Relaxed structures from a DFT study of F on O's site in a stack of amorphous HfO2 between Ru(0001) electrodes

They can include metastable forms and reference structures, such as a clean host or a free molecule. Learned potentials proposed many of the starting structures, and made any amorphous part.

A periodic cell (FHf43O85Ru75), relaxed in r2SCAN:
204
Lattice="9.7515 0 0 0.3751 9.7442 0 0.8912 0.2495 27.3937" pbc="T T T"
Ru 9.416 0.375 0.019
Ru 2.267 1.011 0.027
Ru 7.527 2.341 0.031
Ru 5.716 4.222 0.012
Ru 9.03 7.446 0.01
Ru 0.359 2.882 0.102
Ru 8.264 4.854 0.057
Ru 3.783 0.549 2.036
Ru 6.396 1.202 2.025
Ru 4.523 3.156 2.024
Ru 2.658 5.129 1.982
Ru 5.269 5.786 1.994
Ru 7.894 6.405 2.033
Ru 0.782 7.047 2.013
Ru 3.415 7.703 1.99
Ru 6.04 8.361 1.991
Ru 8.645 9 2.049
Ru 1.537 9.652 2.042
Ru 9.027 1.842 2.113
Ru 1.899 2.5 2.13
Ru 7.156 3.789 2.127
Ru 9.787 4.464 2.105
Ru 9.398 0.331 4.221
Ru 2.283 0.988 4.21
Ru 4.909 1.637 4.185
Ru 7.522 2.263 4.204
Ru 0.398 2.936 4.207
Ru 3.02 3.633 4.171
Ru 5.633 4.283 4.158
Ru 8.277 4.918 4.183
Ru 1.176 5.568 4.184
Ru 3.781 6.209 4.168
Ru 6.391 6.863 4.182
Ru 9.035 7.508 4.187
Ru 1.915 8.151 4.19
Ru 4.536 8.796 4.188
Ru 7.142 9.44 4.193
Ru 1.902 2.527 6.33
Ru 4.518 3.18 6.267
Ru 7.117 3.805 6.273
Ru 9.779 4.468 6.297
Ru 2.665 5.133 6.305
Ru 7.897 6.413 6.303
Ru 0.769 7.083 6.344
Ru 3.398 7.721 6.334
Ru 3.76 0.56 6.356
Ru 6.392 1.219 6.365
Ru 9.026 1.853 6.353
Ru 5.276 5.775 6.351
Ru 5.995 8.382 6.368
Ru 8.629 9.026 6.372
Ru 1.509 9.675 6.36
Ru 3.058 3.643 8.322
Ru 8.265 4.899 8.28
Ru 4.883 1.73 8.376
Ru 7.497 2.336 8.38
Ru 10.122 2.989 8.37
Ru 5.643 4.244 8.364
Ru 1.135 5.583 8.372
Ru 6.447 6.877 8.421
Ru 9.017 7.435 8.377
Ru 1.907 8.162 8.382
Ru 4.475 8.829 8.448
Ru 9.38 0.29 8.505
Ru 2.26 1.073 8.476
Ru 3.775 6.18 8.502
Ru 7.065 9.523 8.454
O 9.062 3.358 10.305
O 7.631 6.975 10.346
O 6.544 0.16 10.546
O 1.982 1.652 10.476
F 1.354 5.194 10.783
O 3.729 5.947 10.758
O 9.624 9.79 10.779
Hf 8.897 5.36 10.97
Hf 2.212 7.314 10.961
Hf 2.945 3.435 11.141
Hf 5.716 6.173 11.103
Hf 4.594 0.114 11.194
Hf 9.912 1.86 11.304
Hf 8.176 8.615 11.545
O 4.384 2.081 11.632
O 7.058 4.764 11.626
O 9.965 7.213 11.624
O 3.081 8.959 11.723
O 5.863 8.059 11.867
O 1.331 3.189 12.312
O 3.655 4.132 12.902
O 9.257 4.835 12.956
O 2.313 6.923 13.121
O 8.032 7.001 13.15
O 5.441 5.962 13.186
O 9.298 1.664 13.322
O 4.57 0.207 13.383
O 7.693 9.429 13.392
Hf 7.31 4.721 13.748
Hf 10.1 6.58 13.741
Hf 4.509 2.382 13.791
O 6.372 3.002 13.792
Hf 2.931 9.216 13.814
O 2.367 1.496 13.894
Hf 6.256 7.876 13.941
Hf 0.926 2.881 14.343
Hf 3.643 5.756 14.281
O 10.524 8.692 14.379
O 1.564 4.939 14.571
O 4.313 7.816 14.616
Hf 8.474 0.539 14.821
O 6.826 6.1 15.207
O 8.722 3.847 15.269
O 4.3 4.145 15.296
O 4.45 1.549 15.734
O 9.618 6.551 15.782
O 6.501 8.61 15.885
O 2.763 9.404 15.885
O 9.963 1.481 15.97
O 7.369 1.491 16.207
O 2.634 6.702 16.171
O 1.988 3.076 16.266
Hf 1.185 8.284 16.526
O 8.917 8.873 16.467
Hf 4.733 9.409 16.506
Hf 1.375 5.068 16.659
Hf 7.682 7.028 16.753
Hf 4.075 3.121 16.989
Hf 8.006 3.327 17.055
O 5.99 3.536 17.703
O 5.364 6.474 17.673
Hf 1.045 1.884 17.836
O 3.119 4.741 17.846
Hf 7.527 0.232 17.945
O 9.976 3.885 17.934
O 7.912 5.322 17.868
O 5.563 0.616 18.003
O 1.039 6.629 18.069
O 3.926 8.731 18.175
O 1.107 9.57 18.172
O 3.065 1.757 18.271
Hf 3.386 6.766 18.37
O 8.553 1.927 18.484
O 7.548 8.062 18.512
Hf 6.063 5.17 18.988
Hf 4.381 0.751 19.667
Hf 9.628 5.481 19.689
O 4.345 6.011 20.047
O 2.472 7.542 20.038
O 8.664 9.725 20.067
O 7.383 6.114 20.233
Hf 1.066 8.977 20.21
O 1.586 4.801 20.293
O 10.449 1.547 20.388
O 8.512 3.913 20.375
O 5.589 8.724 20.408
O 9.556 7.398 20.451
O 6.188 1.422 20.647
O 5.677 4.039 20.653
Hf 7.509 8.08 20.703
Hf 8.37 1.973 20.815
O 3.246 9.704 20.794
O 3.64 2.45 20.875
Hf 3.25 4.536 21.289
Hf 4.058 7.751 21.378
Hf 7.058 5.013 21.988
Hf 2.039 1.428 22.056
Hf 5.354 2.414 22.229
O 5.933 6.84 22.179
O 1.263 9.272 22.217
O 2.98 6.221 22.417
O 7.339 3.015 22.469
O 8.905 5.654 22.494
O 8.917 1.285 22.749
O 2.038 3.432 22.687
O 7.744 8.584 22.738
O 4.795 4.241 22.92
O 3.997 1.15 22.998
O 4.1 8.331 23.356
Hf 9.461 9.112 23.575
O 1.73 1.277 24.147
O 6.965 5.338 24.104
O 10.386 7.397 24.066
Hf 6.194 7.467 24.126
Hf 2.657 6.895 24.286
Hf 8.009 2.223 24.376
O 6.002 2.362 24.447
Hf 9.141 5.791 24.437
O 9.373 3.676 24.477
Hf 3.547 0.231 24.741
Hf 1.655 3.252 24.696
Hf 5.343 4.295 24.943
O 4.605 6.308 25.036
O 1.599 5.335 25.055
O 8.489 0.422 25.192
O 7.947 7.381 25.187
O 5.692 9.103 25.243
O 3.557 3.507 25.3
O 2.613 8.59 25.37
Ru 5.824 1.924 27.343
Ru 1.965 5.722 27.314
Ru 4.67 6.403 27.273
Ru 7.384 7.077 27.282
Ru 5.464 9.062 27.32
Ru 8.112 9.74 27.317
Ru 3.843 3.782 27.376
Ru 2.784 8.423 27.38

A periodic cell (FHf43O85Ru75), relaxed in r2SCAN:
204
Lattice="9.7515 0 0 0.3751 9.7442 0 0.8912 0.2495 27.3937" pbc="T T T"
Ru 9.486 0.339 0.037
Ru 2.33 0.976 0.041
Ru 7.589 2.299 0.035
Ru 5.775 4.185 0.007
Ru 9.096 7.411 0.022
Ru 1.949 8.137 0.004
Ru 0.42 2.843 0.115
Ru 8.324 4.82 0.055
Ru 3.852 0.506 2.045
Ru 6.462 1.159 2.028
Ru 4.593 3.115 2.028
Ru 2.725 5.088 1.988
Ru 5.337 5.742 1.995
Ru 7.958 6.361 2.039
Ru 0.846 7.003 2.03
Ru 3.483 7.662 2
Ru 6.107 8.316 1.993
Ru 9.093 1.798 2.124
Ru 1.968 2.458 2.142
Ru 7.227 3.747 2.126
Ru 9.853 4.422 2.113
Ru 8.711 8.955 2.056
Ru 1.605 9.609 2.058
Ru 9.464 0.284 4.226
Ru 2.363 0.937 4.212
Ru 4.983 1.591 4.184
Ru 7.595 2.223 4.212
Ru 0.471 2.89 4.215
Ru 3.101 3.588 4.175
Ru 5.711 4.239 4.162
Ru 8.351 4.868 4.2
Ru 1.252 5.515 4.19
Ru 3.856 6.159 4.174
Ru 6.466 6.811 4.184
Ru 9.101 7.455 4.196
Ru 1.985 8.098 4.2
Ru 4.612 8.747 4.191
Ru 7.216 9.39 4.197
Ru 1.988 2.469 6.321
Ru 4.607 3.128 6.274
Ru 7.2 3.754 6.296
Ru 9.848 4.409 6.317
Ru 2.738 5.077 6.315
Ru 7.979 6.347 6.341
Ru 0.839 7.027 6.344
Ru 3.482 7.668 6.332
Ru 3.845 0.498 6.356
Ru 6.475 1.165 6.362
Ru 9.099 1.81 6.363
Ru 5.354 5.722 6.359
Ru 6.077 8.32 6.373
Ru 8.701 8.963 6.38
Ru 1.583 9.616 6.357
Ru 3.153 3.589 8.314
Ru 2.341 0.983 8.449
Ru 4.98 1.683 8.37
Ru 7.543 2.288 8.386
Ru 0.576 2.901 8.379
Ru 5.706 4.194 8.376
Ru 8.364 4.786 8.361
Ru 1.222 5.517 8.37
Ru 6.534 6.825 8.435
Ru 9.128 7.384 8.391
Ru 1.974 8.118 8.379
Ru 9.443 0.233 8.496
Ru 3.832 6.138 8.511
Ru 4.548 8.753 8.457
Ru 7.126 9.469 8.45
O 1.618 2.029 10.191
O 8.765 3.53 10.294
O 7.508 7.071 10.382
O 6.469 0.245 10.559
O 9.21 0.156 10.84
F 1.22 5.246 10.782
O 3.605 5.939 10.796
Hf 8.75 5.5 11.02
Hf 2.129 7.396 10.958
Hf 2.815 3.622 11.134
Hf 5.591 6.273 11.113
Hf 4.504 0.181 11.183
Hf 9.658 2.047 11.294
Hf 8.11 8.719 11.548
O 4.115 2.137 11.603
O 6.914 4.866 11.648
O 9.896 7.304 11.625
O 2.956 9.074 11.704
O 5.736 8.139 11.894
O 1.218 3.211 12.301
O 3.518 4.216 12.923
O 9.154 4.895 12.97
O 2.23 7.014 13.139
O 7.953 7.063 13.105
O 5.329 6.039 13.209
O 9.141 1.781 13.339
O 4.459 0.308 13.359
O 7.604 9.49 13.401
O 6.235 3.063 13.748
Hf 4.365 2.45 13.775
Hf 7.191 4.772 13.755
Hf 10.013 6.655 13.756
Hf 2.831 9.298 13.81
O 2.245 1.568 13.919
Hf 6.182 7.933 13.951
Hf 0.81 2.956 14.349
Hf 3.551 5.843 14.309
O 10.421 8.764 14.388
O 1.462 5.009 14.577
O 4.235 7.921 14.631
Hf 8.38 0.603 14.837
O 6.756 6.185 15.193
O 8.604 3.914 15.273
O 4.218 4.222 15.303
O 4.356 1.615 15.719
O 9.539 6.622 15.795
O 6.426 8.678 15.887
O 2.666 9.473 15.887
O 9.864 1.566 15.975
O 7.279 1.55 16.222
O 2.566 6.76 16.168
O 1.908 3.14 16.268
Hf 1.106 8.342 16.542
O 8.841 8.94 16.493
Hf 4.646 9.472 16.492
Hf 1.306 5.129 16.672
Hf 7.593 7.088 16.77
Hf 4.006 3.179 16.987
Hf 7.939 3.379 17.069
O 5.92 3.585 17.71
O 5.315 6.524 17.671
Hf 0.979 1.94 17.837
O 3.052 4.8 17.845
O 9.911 3.946 17.949
O 7.839 5.372 17.857
Hf 7.447 0.29 17.966
O 5.482 0.672 17.995
O 0.987 6.686 18.081
O 3.858 8.78 18.164
O 1.053 9.626 18.18
O 2.999 1.816 18.273
Hf 3.331 6.817 18.375
O 8.502 1.971 18.491
O 7.472 8.117 18.527
Hf 6.008 5.217 18.993
Hf 4.324 0.797 19.67
Hf 9.597 5.517 19.725
O 4.3 6.056 20.044
O 2.425 7.579 20.049
O 8.618 9.763 20.075
O 7.343 6.15 20.23
Hf 1.02 9.02 20.218
O 1.554 4.833 20.315
O 10.405 1.588 20.407
O 8.46 3.95 20.375
O 5.538 8.769 20.415
O 9.507 7.443 20.46
O 6.148 1.462 20.633
O 5.622 4.082 20.659
Hf 7.458 8.115 20.711
Hf 8.336 2.004 20.822
O 3.196 9.739 20.795
O 3.605 2.476 20.884
Hf 3.231 4.562 21.305
Hf 4.016 7.786 21.386
Hf 7.031 5.035 21.981
Hf 2.007 1.454 22.074
Hf 5.328 2.434 22.236
O 5.904 6.866 22.176
O 1.227 9.298 22.224
O 2.961 6.245 22.427
O 7.313 3.038 22.465
O 8.891 5.674 22.471
O 2.022 3.454 22.706
O 7.708 8.607 22.744
O 8.878 1.292 22.757
O 4.773 4.258 22.932
O 3.975 1.166 23
O 4.074 8.352 23.364
Hf 9.429 9.116 23.586
O 6.96 5.349 24.094
O 10.387 7.408 24.063
Hf 6.191 7.481 24.126
O 1.717 1.29 24.16
Hf 2.655 6.91 24.305
Hf 7.995 2.237 24.379
O 5.99 2.37 24.44
Hf 9.139 5.8 24.419
O 9.367 3.689 24.47
Hf 1.649 3.263 24.723
Hf 3.543 0.248 24.752
Hf 5.341 4.307 24.951
O 4.608 6.316 25.039
O 1.603 5.343 25.063
O 8.463 0.432 25.195
O 7.957 7.39 25.163
O 5.691 9.11 25.242
O 3.564 3.498 25.308
O 2.616 8.601 25.396
Ru 5.884 1.89 27.347
Ru 2.026 5.689 27.323
Ru 4.727 6.373 27.278
Ru 7.447 7.044 27.274
Ru 5.52 9.03 27.324
Ru 8.173 9.705 27.32
Ru 3.9 3.749 27.384

A periodic cell (FHf43O85Ru75), relaxed in r2SCAN:
204
Lattice="9.7515 0 0 0.3751 9.7442 0 0.8912 0.2495 27.3937" pbc="T T T"
Ru 9.532 0.359 0.036
Ru 2.381 0.999 0.033
Ru 7.643 2.33 0.035
Ru 5.835 4.207 0.004
Ru 8.376 4.854 0.04
Ru 9.142 7.435 0.032
Ru 1.988 8.15 0.002
Ru 0.467 2.868 0.12
Ru 3.899 0.531 2.039
Ru 6.514 1.189 2.027
Ru 4.641 3.142 2.024
Ru 2.773 5.112 1.992
Ru 5.388 5.766 1.991
Ru 8.009 6.385 2.041
Ru 0.897 7.028 2.033
Ru 3.532 7.689 2
Ru 6.157 8.343 1.987
Ru 9.145 1.822 2.132
Ru 2.02 2.485 2.142
Ru 7.279 3.782 2.139
Ru 9.903 4.449 2.119
Ru 8.763 8.985 2.062
Ru 1.656 9.637 2.056
Ru 9.524 0.315 4.23
Ru 2.413 0.974 4.216
Ru 5.032 1.622 4.176
Ru 7.651 2.257 4.204
Ru 0.529 2.92 4.22
Ru 3.157 3.608 4.185
Ru 5.756 4.256 4.166
Ru 8.407 4.893 4.198
Ru 1.295 5.544 4.201
Ru 3.899 6.186 4.168
Ru 6.517 6.845 4.186
Ru 9.158 7.484 4.2
Ru 2.03 8.13 4.203
Ru 4.664 8.776 4.174
Ru 7.27 9.42 4.194
Ru 6.531 1.217 6.338
Ru 4.66 3.128 6.296
Ru 7.256 3.78 6.301
Ru 9.91 4.442 6.334
Ru 2.771 5.107 6.311
Ru 5.406 5.751 6.328
Ru 8.034 6.389 6.323
Ru 3.531 7.712 6.322
Ru 3.901 0.542 6.366
Ru 9.145 1.841 6.382
Ru 2.04 2.507 6.363
Ru 0.895 7.053 6.363
Ru 6.139 8.353 6.352
Ru 8.755 8.989 6.374
Ru 1.646 9.644 6.373
Ru 3.22 3.649 8.342
Ru 8.388 4.88 8.305
Ru 5.06 1.657 8.398
Ru 7.651 2.339 8.413
Ru 0.604 2.9 8.397
Ru 5.769 4.237 8.364
Ru 3.902 6.202 8.374
Ru 6.574 6.869 8.447
Ru 9.186 7.445 8.405
Ru 2.043 8.131 8.418
Ru 4.589 8.772 8.412
Ru 7.176 9.485 8.447
Ru 9.489 0.25 8.483
Ru 2.404 1.006 8.476
Ru 1.247 5.551 8.493
O 4.241 4.677 10.079
O 1.523 2.046 10.214
O 8.585 3.338 10.393
O 6.203 0.449 10.504
O 7.307 6.899 10.471
O 1.209 5.455 10.735
Hf 8.74 5.397 10.914
O 9.586 9.762 10.855
Hf 2.559 3.691 11.101
Hf 5.428 6.105 11.059
Hf 1.551 7.55 11.063
Hf 4.219 0.177 11.212
Hf 7.847 8.768 11.217
Hf 9.582 1.944 11.339
F 3.455 6.691 11.443
O 3.865 2.113 11.617
O 6.808 4.785 11.662
O 5.653 8.126 11.78
O 2.651 9.186 11.787
O 9.375 7.317 11.908
O 0.986 3.263 12.354
O 3.353 4.257 12.882
O 8.903 5.022 12.971
O 1.831 7.051 13.235
O 4.406 0.279 13.338
O 5.328 6.019 13.319
O 7.625 9.189 13.286
O 9.034 1.691 13.36
Hf 4.195 2.438 13.712
O 6.091 2.919 13.665
Hf 6.992 4.65 13.683
Hf 5.909 8.041 13.823
O 2.12 1.562 13.94
Hf 2.547 9.259 13.859
Hf 9.734 6.573 13.969
Hf 3.333 5.867 14.231
Hf 0.682 2.923 14.399
O 3.982 7.879 14.373
O 10.279 8.796 14.504
O 1.264 4.977 14.647
O 7.428 6.665 14.573
Hf 8.266 0.495 14.794
O 8.381 3.863 15.182
O 4.179 4.302 15.259
O 4.294 1.666 15.68
O 6.136 8.611 15.829
O 9.747 1.572 15.972
O 9.552 6.583 16.031
O 2.599 9.459 15.958
O 2.559 6.726 16.112
O 7.206 1.466 16.213
O 1.887 3.135 16.259
O 8.709 8.892 16.477
Hf 1.022 8.307 16.639
Hf 4.554 9.609 16.579
Hf 7.389 7.095 16.722
Hf 1.267 5.147 16.778
Hf 3.965 3.233 16.941
Hf 7.891 3.318 17.032
O 5.358 6.507 17.524
O 7.655 5.308 17.606
O 5.851 3.508 17.744
Hf 0.939 1.937 17.787
O 9.826 3.865 17.839
O 3.055 4.808 17.881
Hf 7.455 0.263 17.986
O 5.492 0.647 18.033
O 1.169 6.806 18.121
O 3.008 1.771 18.22
O 3.848 8.783 18.241
O 10.707 9.639 18.216
Hf 3.303 6.845 18.389
O 8.473 1.937 18.506
O 7.469 8.058 18.503
Hf 6.019 5.203 18.921
Hf 4.323 0.815 19.695
O 4.361 6.111 19.989
O 2.415 7.556 20.138
O 8.587 9.73 20.082
O 7.37 6.106 20.203
O 8.394 3.898 20.347
Hf 1.036 9.035 20.273
O 1.673 4.726 20.356
Hf 9.649 5.474 20.429
O 5.548 8.796 20.437
O 10.39 1.571 20.486
O 5.571 4.102 20.632
O 9.509 7.492 20.624
O 6.157 1.459 20.68
Hf 7.435 8.084 20.706
Hf 8.316 1.951 20.842
O 3.197 9.744 20.812
O 3.654 2.436 20.93
Hf 3.389 4.534 21.306
Hf 4.032 7.792 21.398
Hf 6.948 4.983 21.959
Hf 2.04 1.458 22.114
O 5.926 6.853 22.153
Hf 5.369 2.36 22.32
O 1.259 9.309 22.281
O 8.993 5.496 22.361
O 3.055 6.194 22.429
O 7.345 3.022 22.48
O 2.146 3.448 22.746
O 7.708 8.547 22.745
O 8.8 1.19 22.773
O 4.921 4.247 22.93
O 4.006 1.121 23.058
O 4.091 8.323 23.374
Hf 9.438 9.037 23.615
O 10.426 7.286 23.911
O 7.06 5.376 24.049
Hf 6.26 7.492 24.115
O 1.745 1.291 24.188
Hf 2.715 6.859 24.305
Hf 8.065 2.197 24.416
O 9.445 3.65 24.415
O 6.06 2.355 24.48
Hf 9.202 5.756 24.474
Hf 1.731 3.254 24.769
Hf 3.903 9.936 24.796
Hf 5.455 4.321 24.995
O 4.683 6.306 25.024
O 1.632 5.334 25.094
O 8.061 7.412 25.118
O 8.538 0.381 25.224
O 5.724 9.1 25.226
O 3.653 3.572 25.295
O 2.564 8.554 25.377
Ru 5.934 1.903 27.345
Ru 2.075 5.715 27.338
Ru 4.777 6.395 27.278
Ru 7.495 7.07 27.28
Ru 5.565 9.05 27.316
Ru 8.225 9.732 27.326
Ru 3.947 3.774 27.383

A periodic cell (FHf43O85Ru75), relaxed in r2SCAN:
204
Lattice="9.7515 0 0 0.3751 9.7442 0 0.8912 0.2495 27.3937" pbc="T T T"
Ru 9.5 0.362 0.018
Ru 2.349 0.999 0.023
Ru 7.611 2.323 0.028
Ru 8.345 4.834 0.037
Ru 9.107 7.428 0.007
Ru 0.432 2.866 0.11
Ru 3.87 0.53 2.025
Ru 6.481 1.188 2.021
Ru 4.618 3.14 2.012
Ru 2.735 5.11 1.977
Ru 5.354 5.76 1.981
Ru 7.976 6.38 2.022
Ru 0.862 7.025 2.006
Ru 3.499 7.687 1.98
Ru 6.124 8.342 1.975
Ru 8.73 8.978 2.042
Ru 1.62 9.636 2.039
Ru 9.106 1.822 2.117
Ru 1.982 2.484 2.13
Ru 7.243 3.776 2.114
Ru 9.869 4.444 2.102
Ru 3.876 6.182 4.136
Ru 9.484 0.311 4.211
Ru 2.375 0.963 4.192
Ru 4.995 1.624 4.166
Ru 7.613 2.272 4.216
Ru 0.479 2.926 4.213
Ru 3.13 3.603 4.163
Ru 5.737 4.255 4.169
Ru 8.369 4.884 4.188
Ru 1.248 5.538 4.167
Ru 6.483 6.835 4.164
Ru 9.116 7.477 4.178
Ru 1.993 8.128 4.172
Ru 4.626 8.781 4.161
Ru 7.24 9.423 4.179
Ru 3.871 0.533 6.322
Ru 6.483 1.219 6.336
Ru 2.005 2.505 6.297
Ru 4.639 3.132 6.266
Ru 9.851 4.452 6.349
Ru 2.74 5.112 6.266
Ru 5.36 5.749 6.307
Ru 7.988 6.374 6.318
Ru 0.852 7.055 6.32
Ru 3.495 7.697 6.271
Ru 6.089 8.355 6.322
Ru 8.73 8.982 6.347
Ru 1.606 9.645 6.337
Ru 9.114 1.834 6.364
Ru 7.227 3.802 6.369
Ru 3.129 3.631 8.27
Ru 3.869 6.231 8.343
Ru 2.375 1.029 8.406
Ru 5.001 1.665 8.383
Ru 7.638 2.314 8.434
Ru 0.59 2.927 8.392
Ru 8.388 4.88 8.376
Ru 1.259 5.537 8.367
Ru 6.515 6.896 8.374
Ru 9.098 7.413 8.4
Ru 2.001 8.107 8.357
Ru 4.573 8.785 8.429
Ru 7.159 9.477 8.364
Ru 9.475 0.25 8.452
Ru 5.644 4.234 8.47
O 1.647 2.05 10.143
O 7.538 7.256 10.138
O 8.09 2.519 10.475
O 4.848 4.48 10.582
O 9.808 9.619 10.806
F 2.111 5.775 10.968
Hf 1.609 7.915 10.99
Hf 2.752 3.687 11.074
O 6.411 0.644 11.169
Hf 6.177 2.84 11.153
Hf 6.031 6.135 11.154
Hf 4.783 9.84 11.165
Hf 9.712 1.844 11.3
O 4.129 2.129 11.591
O 7.172 4.585 11.616
Hf 7.997 8.63 11.581
O 5.695 8.148 11.809
O 2.785 9.322 11.753
O 9.714 7.478 11.965
O 1.068 3.314 12.178
O 7.519 6.816 12.779
O 3.361 4.152 12.955
O 5.211 5.966 13.093
O 2.229 7.143 13.165
O 9.137 1.689 13.309
O 6.129 2.968 13.269
O 9.226 4.87 13.318
O 4.378 0.269 13.415
O 7.691 9.217 13.552
Hf 7.279 4.754 13.7
Hf 4.186 2.412 13.824
Hf 10.056 6.603 13.781
O 2.183 1.643 13.873
Hf 6.103 7.864 13.934
Hf 2.801 9.265 13.882
Hf 0.694 3.072 14.257
Hf 3.537 5.806 14.253
O 10.434 8.794 14.516
O 1.545 5.051 14.64
O 4.194 7.853 14.653
Hf 8.423 0.544 14.887
O 6.808 6.195 15.106
O 8.408 3.737 15.259
O 4.322 4.187 15.254
O 4.366 1.618 15.734
O 9.538 6.593 15.83
O 6.375 8.605 15.91
O 2.681 9.517 15.932
O 9.859 1.588 15.974
O 1.917 3.165 16.244
O 7.267 1.47 16.255
O 2.548 6.807 16.273
O 8.829 8.903 16.549
Hf 4.663 9.472 16.527
Hf 1.11 8.339 16.587
Hf 1.315 5.138 16.73
Hf 7.573 7.066 16.768
Hf 3.998 3.195 16.985
Hf 7.906 3.329 17.118
O 5.306 6.5 17.662
Hf 0.989 1.939 17.79
O 5.895 3.539 17.754
O 7.793 5.333 17.823
O 9.896 3.914 17.93
O 3.067 4.802 17.861
Hf 7.446 0.251 18.006
O 5.486 0.649 18.017
O 0.939 6.642 18.163
O 3.872 8.781 18.202
O 1.067 9.628 18.211
O 3.012 1.823 18.265
Hf 3.336 6.83 18.394
O 8.515 1.928 18.513
O 7.464 8.075 18.551
Hf 6.008 5.207 18.992
Hf 4.323 0.8 19.68
Hf 9.626 5.524 19.811
O 4.318 6.07 20.056
O 2.422 7.576 20.072
O 8.617 9.741 20.101
O 7.35 6.131 20.23
O 1.583 4.805 20.341
Hf 1.021 9.026 20.253
O 8.442 3.93 20.353
O 5.545 8.782 20.441
O 10.4 1.579 20.465
O 9.513 7.446 20.53
O 6.155 1.464 20.638
O 5.601 4.081 20.666
Hf 7.453 8.091 20.731
Hf 8.344 1.991 20.83
O 3.197 9.739 20.806
O 3.617 2.465 20.899
Hf 3.28 4.557 21.312
Hf 4.023 7.79 21.395
Hf 7.028 5.018 21.976
Hf 2.021 1.457 22.089
Hf 5.346 2.418 22.249
O 5.925 6.866 22.173
O 1.248 9.3 22.259
O 8.918 5.623 22.427
O 2.993 6.234 22.437
O 7.328 3.03 22.472
O 2.064 3.456 22.723
O 8.856 1.257 22.775
O 7.71 8.593 22.766
O 4.816 4.255 22.939
O 3.997 1.156 23.014
O 4.093 8.345 23.373
Hf 9.439 9.094 23.608
O 10.409 7.373 24.013
O 6.995 5.36 24.083
Hf 6.227 7.489 24.121
O 1.737 1.296 24.174
Hf 2.679 6.901 24.308
Hf 8.019 2.226 24.389
Hf 9.164 5.781 24.385
O 6.016 2.367 24.46
O 9.395 3.676 24.456
Hf 1.68 3.264 24.731
Hf 3.553 0.235 24.755
Hf 5.379 4.314 24.956
O 4.638 6.317 25.037
O 1.614 5.343 25.071
O 8.006 7.395 25.149
O 8.499 0.424 25.219
O 5.716 9.115 25.234
O 3.593 3.526 25.307
O 2.596 8.604 25.379
Ru 5.899 1.91 27.332
Ru 2.043 5.71 27.307
Ru 4.743 6.391 27.262
Ru 7.463 7.062 27.266
Ru 5.538 9.05 27.31
Ru 8.191 9.727 27.314
Ru 3.917 3.766 27.379
Ru 6.69 4.458 27.388
Ru 2.854 8.405 27.379
